Relaxed structures from a DFT study of P on In's site in InP (F-43m)

They can include metastable forms, forms that only their symmetry keeps from distorting, and reference structures, such as a clean host or a free molecule. Many lattices were held, and may come from another functional. Learned potentials proposed many of the starting structures, and made any amorphous part.

A supercell with the defect (107 In and 109 P atoms, charge +2), relaxed in r2SCAN:
216
Lattice="0 0 17.7201 0 17.7203 0 -17.7203 0 0" pbc="T T T"
In -11.785 0 0.001
In -5.936 0 0
P 0 0.001 0
In -8.861 2.959 0
In -11.837 5.884 -0.001
In -5.884 5.884 0.001
In 0 5.936 0
In -14.761 8.86 0
In -8.86 8.86 0.001
In -2.959 8.861 0
In -11.836 11.836 0.002
In -5.884 11.837 -0.001
In 0.001 11.785 0.001
In -8.86 14.761 0
In -2.927 2.927 0.06
In -14.793 14.794 0.062
P -16.422 1.297 1.298
P -1.296 16.423 1.298
P -10.331 1.479 1.479
P -4.453 1.475 1.473
P -13.34 4.38 1.468
P -7.383 4.431 1.473
P -1.475 4.453 1.474
P -16.241 7.389 1.479
P -10.349 7.371 1.469
P -4.431 7.383 1.473
P -13.289 10.337 1.474
P -7.37 10.35 1.469
P -1.479 10.331 1.479
P -16.245 13.267 1.476
P -10.337 13.289 1.474
P -4.38 13.34 1.468
P -13.267 16.245 1.476
P -7.389 16.241 1.479
In -2.927 0.063 2.926
In -11.818 2.947 2.946
In -0.063 2.927 2.926
In -14.773 5.901 2.947
In -2.947 11.818 2.947
In -17.658 14.794 2.927
In -5.901 14.773 2.947
In -14.793 17.658 2.927
In -8.86 0 2.959
In -5.923 2.966 2.966
In -8.864 5.907 2.953
In -2.966 5.923 2.965
In -11.813 8.856 2.953
In -5.907 8.864 2.953
In 0 8.86 2.959
In -14.754 11.797 2.967
In -8.856 11.813 2.953
In -11.797 14.754 2.967
P -13.34 1.468 4.38
P -7.383 1.474 4.431
P -16.252 4.38 4.38
P -10.345 4.423 4.423
P -4.432 4.432 4.432
P -13.297 7.375 4.423
P -7.384 7.384 4.426
P -1.473 7.383 4.431
P -16.246 10.337 4.431
P -10.335 10.336 4.427
P -4.423 10.345 4.423
P -13.287 13.288 4.433
P -7.374 13.297 4.423
P -1.468 13.34 4.38
P -10.337 16.246 4.431
P -4.379 16.252 4.38
P -1.474 1.474 4.453
P -16.245 16.245 4.453
In -5.884 0.001 5.883
In 0 -0.001 5.935
In -14.774 2.947 5.902
In -8.864 2.953 5.907
In -2.966 2.966 5.923
In -11.814 5.906 5.906
In -5.911 5.911 5.911
In -0.001 5.884 5.883
In -14.767 8.856 5.907
In -8.86 8.86 5.906
In -2.953 8.864 5.907
In -17.718 11.836 5.884
In -11.808 11.808 5.912
In -5.905 11.815 5.906
In -14.754 14.754 5.924
In -8.856 14.767 5.908
In -2.947 14.774 5.902
In -11.836 17.718 5.884
P -16.241 1.479 7.389
P -10.35 1.469 7.37
P -4.431 1.474 7.383
P -13.297 4.423 7.375
P -7.385 4.426 7.384
P -1.474 4.431 7.383
P -16.251 7.37 7.371
P -10.338 7.382 7.382
P -4.426 7.385 7.384
P -13.294 10.336 7.385
P -7.382 10.339 7.382
P -1.469 10.35 7.37
P -16.246 13.289 7.384
P -10.335 13.294 7.385
P -4.423 13.297 7.375
P -13.289 16.246 7.383
P -1.479 16.241 7.389
P -7.37 16.251 7.371
In -14.761 0 8.86
In -8.86 -0.001 8.86
In -2.959 0 8.86
In -11.813 2.953 8.857
In -5.907 2.953 8.863
In 0 2.959 8.86
In -14.767 5.907 8.856
In -8.86 5.906 8.86
In -2.953 5.907 8.863
In -11.814 8.86 8.86
In -5.906 8.86 8.86
In 0.001 8.86 8.86
In -14.767 11.813 8.864
In -8.86 11.814 8.86
In -2.952 11.813 8.857
In -11.813 14.767 8.864
In -5.907 14.767 8.857
In 0 14.761 8.86
P -13.289 1.473 10.337
P -7.371 1.469 10.349
P -1.479 1.479 10.331
P -16.247 4.431 10.337
P -10.336 4.426 10.335
P -4.424 4.424 10.345
P -13.294 7.384 10.336
P -7.382 7.382 10.338
P -1.469 7.371 10.349
P -16.251 10.349 10.35
P -10.338 10.339 10.338
P -4.426 10.336 10.335
P -13.297 13.297 10.346
P -7.384 13.294 10.336
P -1.473 13.29 10.337
P -16.241 16.241 10.331
P -4.431 16.247 10.337
P -10.349 16.251 10.35
In -11.837 0 11.836
In -5.884 -0.001 11.836
In 0 0 11.784
In -2.948 2.948 11.817
In -14.754 2.966 11.797
In -8.857 2.953 11.813
In -11.809 5.911 11.809
In -5.906 5.906 11.814
In 0.001 5.884 11.836
In -14.767 8.864 11.813
In -8.86 8.861 11.814
In -2.953 8.857 11.813
In -11.815 11.815 11.815
In -5.911 11.809 11.809
In -0.001 11.837 11.836
In -14.773 14.773 11.819
In -8.864 14.768 11.813
In -2.966 14.755 11.797
P -16.246 1.475 13.267
P -10.338 1.474 13.289
P -4.381 1.469 13.339
P -13.288 4.432 13.288
P -7.376 4.424 13.296
P -1.469 4.381 13.339
P -16.247 7.383 13.289
P -10.336 7.385 13.294
P -4.424 7.376 13.296
P -13.297 10.346 13.297
P -7.385 10.336 13.294
P -1.474 10.338 13.289
P -16.252 13.34 13.341
P -10.346 13.297 13.297
P -4.432 13.289 13.288
P -7.383 16.247 13.289
P -1.475 16.247 13.267
P -13.34 16.253 13.341
In -8.86 0 14.761
In -14.794 0.063 14.794
In -17.659 2.927 14.793
In -5.903 2.948 14.772
In -11.797 2.966 14.754
In -14.754 5.923 14.754
In -8.857 5.908 14.767
In -2.948 5.903 14.772
In -11.813 8.864 14.767
In -5.907 8.857 14.767
In 0 8.861 14.761
In -14.774 11.819 14.773
In -8.864 11.813 14.768
In -2.966 11.798 14.754
In -11.818 14.774 14.773
In -5.923 14.755 14.754
In -0.062 14.794 14.794
In -2.926 17.66 14.794
P -13.267 1.474 16.246
P -7.389 1.479 16.241
P -10.338 4.431 16.246
P -16.246 4.453 16.245
P -13.289 7.383 16.247
P -1.479 7.389 16.241
P -16.241 10.331 16.241
P -4.431 10.338 16.246
P -7.383 13.29 16.247
P -1.474 13.267 16.246
P -10.331 16.241 16.241
P -4.453 16.247 16.245
P -4.381 4.381 16.251
P -7.371 7.371 16.251
P -10.35 10.35 16.251
P -13.34 13.34 16.252
P -1.297 1.297 16.423
P -16.422 16.423 16.424
In -14.794 2.927 17.657
In -2.927 14.794 17.657
